Relaxed crystal structures

Mg2ZrO4 (C2/m), relaxed in r2SCAN:
{"group": "C2/m", "cell": {"a": 10.923, "b": 3.333, "c": 5.147, "beta": 106.06}, "sites": [["Mg", "4i", 0.3549, 0, 0.4827], ["Zr", "2a", 0, 0, 0], ["O", "4i", 0.1638, 0, 0.3225], ["O", "4i", 0.4488, 0, 0.2092]]}

HfZrO4 (P-4m2), relaxed in r2SCAN:
{"group": "P-4m2", "cell": {"a": 3.586, "c": 5.204}, "sites": [["Zr", "1a", 0, 0, 0], ["Hf", "1c", 0.5, 0.5, 0.5], ["O", "2g", 0, 0.5, 0.1996], ["O", "2g", 0, 0.5, 0.6962]]}

ThZrO4 (Fd-3m), relaxed in r2SCAN:
{"group": "Fd-3m", "origin": 2, "cell": {"a": 10.716}, "sites": [["Zr", "16c", 0, 0, 0], ["Th", "16d", 0.5, 0.5, 0.5], ["O", "48f", 0.3626, 0.125, 0.125], ["O", "8a", 0.125, 0.125, 0.125], ["O", "8b", 0.375, 0.375, 0.375]]}

HfZrO4 (P21), relaxed in r2SCAN:
{"group": "P2_1", "cell": {"a": 5.261, "b": 5.074, "c": 5.049, "beta": 90.02}, "sites": [["Zr", "2a", 0.0316, 0.25, 0.2658], ["Hf", "2a", 0.5322, 0.2511, 0.7318], ["O", "2a", 0.3675, 0.1084, 0.0667], ["O", "2a", 0.8665, 0.1136, 0.927], ["O", "2a", 0.2341, 0.0013, 0.5372], ["O", "2a", 0.7299, 0.001, 0.4609]]}

ThZrO4 (P21), relaxed in r2SCAN:
{"group": "P2_1", "cell": {"a": 5.499, "b": 5.369, "c": 5.378, "beta": 89.8}, "sites": [["Zr", "2a", 0.0248, 0.25, 0.2775], ["Th", "2a", 0.5225, 0.2615, 0.7438], ["O", "2a", 0.3638, 0.1525, 0.1174], ["O", "2a", 0.8717, 0.0986, 0.9674], ["O", "2a", 0.2195, 0.001, 0.5481], ["O", "2a", 0.7577, 0.0071, 0.4775]]}

ThZrO4 (P21), relaxed in HSEsol:
{"group": "P2_1", "cell": {"a": 5.44, "b": 5.307, "c": 5.328, "beta": 89.79}, "sites": [["Zr", "2a", 0.026, 0.25, 0.2771], ["Th", "2a", 0.5221, 0.2591, 0.7435], ["O", "2a", 0.3666, 0.152, 0.1191], ["O", "2a", 0.8736, 0.0936, 0.9665], ["O", "2a", 0.2198, 0.0002, 0.5469], ["O", "2a", 0.7583, 0.0062, 0.4776]]}

Pm2Zr2O7 (Fd-3m), relaxed in r2SCAN:
{"group": "Fd-3m", "origin": 2, "cell": {"a": 10.655}, "sites": [["Zr", "16c", 0, 0, 0], ["Pm", "16d", 0.5, 0.5, 0.5], ["O", "48f", 0.3358, 0.125, 0.125], ["O", "8b", 0.375, 0.375, 0.375]]}

Pm2Zr2O7 (P21), relaxed in r2SCAN:
{"group": "P2_1", "cell": {"a": 6.494, "b": 7.536, "c": 6.525, "beta": 109.09}, "sites": [["Pm", "2a", 0.5099, 0.25, 0.5278], ["Pm", "2a", 0.0003, 0.0003, 0.4703], ["Zr", "2a", 0.0015, 0.2481, 0.0011], ["Zr", "2a", 0.5313, -0.0054, 0.0077], ["O", "2a", 0.1101, 0.2713, 0.3374], ["O", "2a", 0.6879, 0.6844, 0.9795], ["O", "2a", 0.6606, 0.2876, 0.9392], ["O", "2a", 0.1043, 0.7283, 0.3369], ["O", "2a", 0.3961, -0.013, 0.6665], ["O", "2a", 0.3742, 0.507, 0.6593], ["O", "2a", 0.8882, -0.0023, 0.0642]]}

Pm2Zr2O7 (Ama2), relaxed in r2SCAN:
{"group": "Ama2", "cell": {"a": 7.527, "b": 10.497, "c": 7.592}, "sites": [["Pm", "4a", 0, 0, 0], ["Pm", "4b", 0.25, 0.2301, 0.2849], ["Zr", "4a", 0, 0, 0.5213], ["Zr", "4b", 0.25, 0.2365, 0.748], ["O", "4b", 0.25, 0.0863, 0.5266], ["O", "4b", 0.25, 0.1397, 0.9993], ["O", "4b", 0.25, 0.3563, 0.5294], ["O", "8c", 0.0146, 0.3711, 0.2355], ["O", "8c", 0.0543, 0.371, 0.8245]]}
